Relaxed crystal structures

NaAsTe2 (R-3m), relaxed in r2SCAN+rVV10:
{"group": "R-3m", "cell": {"a": 4.173, "c": 22.395}, "sites": [["Na", "3a", 0, 0, 0], ["As", "3b", 0, 0, 0.5], ["Te", "6c", 0, 0, 0.239]]}

MgGeTe2 (R-3m), relaxed in r2SCAN+rVV10:
{"group": "R-3m", "cell": {"a": 4.226, "c": 20.521}, "sites": [["Mg", "3a", 0, 0, 0], ["Ge", "3b", 0, 0, 0.5], ["Te", "6c", 0, 0, 0.2508]]}

NaRhTe2 (R-3m), relaxed in r2SCAN+rVV10:
{"group": "R-3m", "cell": {"a": 4.022, "c": 21.356}, "sites": [["Na", "3a", 0, 0, 0], ["Rh", "3b", 0, 0, 0.5], ["Te", "6c", 0, 0, 0.2294]]}
